Relaxed crystal structures

YCo2RhSi2 (Imma), relaxed in r2SCAN:
{"group": "Imma", "cell": {"a": 6.854, "b": 9.419, "c": 5.238}, "sites": [["Y", "4e", 0, 0.25, 0.7184], ["Co", "8f", 0.2799, 0, 0], ["Rh", "4c", 0.25, 0.25, 0.25], ["Si", "8h", 0, 0.0687, 0.2022]]}

YRu3Si2 (Imma), relaxed in r2SCAN:
{"group": "Imma", "cell": {"a": 7.152, "b": 9.597, "c": 5.54}, "sites": [["Y", "4e", 0, 0.25, 0.7277], ["Ru", "8f", 0.2763, 0, 0], ["Ru", "4c", 0.25, 0.25, 0.25], ["Si", "8h", 0, 0.0795, 0.2055]]}

YRu2PtSi2 (Imma), relaxed in r2SCAN:
{"group": "Imma", "cell": {"a": 7.196, "b": 9.534, "c": 5.59}, "sites": [["Y", "4e", 0, 0.25, 0.726], ["Ru", "8f", 0.2826, 0, 0], ["Pt", "4c", 0.25, 0.25, 0.25], ["Si", "8h", 0, 0.0701, 0.197]]}

LaYRu3Si3 (P4/nmm), relaxed in r2SCAN:
{"group": "P4/nmm", "origin": 2, "cell": {"a": 4.228, "c": 16.393}, "sites": [["La", "2c", 0.25, 0.25, 0.8477], ["Y", "2c", 0.25, 0.25, 0.4293], ["Ru", "2a", 0.75, 0.25, 0], ["Ru", "4f", 0.75, 0.25, 0.3046], ["Si", "2c", 0.25, 0.25, 0.0662], ["Si", "2c", 0.25, 0.25, 0.2358], ["Si", "2c", 0.25, 0.25, 0.6238]]}

SrYRu3Si3 (P4/nmm), relaxed in r2SCAN:
{"group": "P4/nmm", "origin": 2, "cell": {"a": 4.223, "c": 16.847}, "sites": [["Sr", "2c", 0.25, 0.25, 0.847], ["Y", "2c", 0.25, 0.25, 0.4286], ["Ru", "2a", 0.75, 0.25, 0], ["Ru", "4f", 0.75, 0.25, 0.3088], ["Si", "2c", 0.25, 0.25, 0.0615], ["Si", "2c", 0.25, 0.25, 0.243], ["Si", "2c", 0.25, 0.25, 0.6221]]}

Y2Ni3Si5 (Ibam), relaxed in r2SCAN:
{"group": "Ibam", "cell": {"a": 9.552, "b": 11.053, "c": 5.636}, "sites": [["Y", "8j", 0.263, 0.3693, 0], ["Ni", "8j", 0.1135, 0.1335, 0], ["Ni", "4b", 0.5, 0, 0.25], ["Si", "4a", 0, 0, 0.25], ["Si", "8g", 0, 0.2642, 0.25], ["Si", "8j", 0.3496, 0.1079, 0]]}

Y2Ni3Ge3Si2 (C2), relaxed in r2SCAN:
{"group": "I2", "cell": {"a": 9.615, "b": 11.356, "c": 5.771, "beta": 90.16}, "sites": [["Y", "4c", 0.2652, 0.369, 0.7473], ["Y", "4c", 0.2623, 0.633, 0.2507], ["Ni", "4c", 0.1157, 0.1361, 0.7576], ["Ni", "4c", 0.1069, 0.8698, 0.2435], ["Ni", "2a", 0, 0.5049, 0], ["Ni", "2b", 0, 0.505, 0.5], ["Si", "2a", 0, 0.0059, 0], ["Si", "2a", 0, 0.2612, 0], ["Si", "4c", 0.3465, 0.1029, 0.7516], ["Ge", "2b", 0, 0.0041, 0.5], ["Ge", "2b", 0, 0.2653, 0.5], ["Ge", "2a", 0, 0.731, 0], ["Ge", "2b", 0, 0.7335, 0.5], ["Ge", "4c", 0.3449, 0.8965, 0.2562]]}

Y2Pt3Ge3Si2 (C2), relaxed in r2SCAN:
{"group": "I2", "cell": {"a": 10.095, "b": 11.523, "c": 6.169, "beta": 89.66}, "sites": [["Y", "4c", 0.2749, 0.369, 0.7498], ["Y", "4c", 0.2681, 0.6292, 0.2529], ["Pt", "4c", 0.1188, 0.1388, 0.761], ["Pt", "4c", 0.1083, 0.8667, 0.243], ["Pt", "2a", 0, 0.4949, 0], ["Pt", "2b", 0, 0.5047, 0.5], ["Si", "2a", 0, 0.0035, 0], ["Si", "2a", 0, 0.2693, 0], ["Si", "4c", 0.3492, 0.1042, 0.7499], ["Ge", "2b", 0, 0.0055, 0.5], ["Ge", "2b", 0, 0.2688, 0.5], ["Ge", "2a", 0, 0.7245, 0], ["Ge", "2b", 0, 0.7287, 0.5], ["Ge", "4c", 0.3456, 0.8876, 0.2515]]}

SrYOs3Si3 (P4/nmm), relaxed in r2SCAN:
{"group": "P4/nmm", "origin": 2, "cell": {"a": 4.215, "c": 16.967}, "sites": [["Sr", "2c", 0.25, 0.25, 0.8481], ["Y", "2c", 0.25, 0.25, 0.4278], ["Os", "2a", 0.75, 0.25, 0], ["Os", "4f", 0.75, 0.25, 0.3062], ["Si", "2c", 0.25, 0.25, 0.0643], ["Si", "2c", 0.25, 0.25, 0.2389], ["Si", "2c", 0.25, 0.25, 0.6227]]}
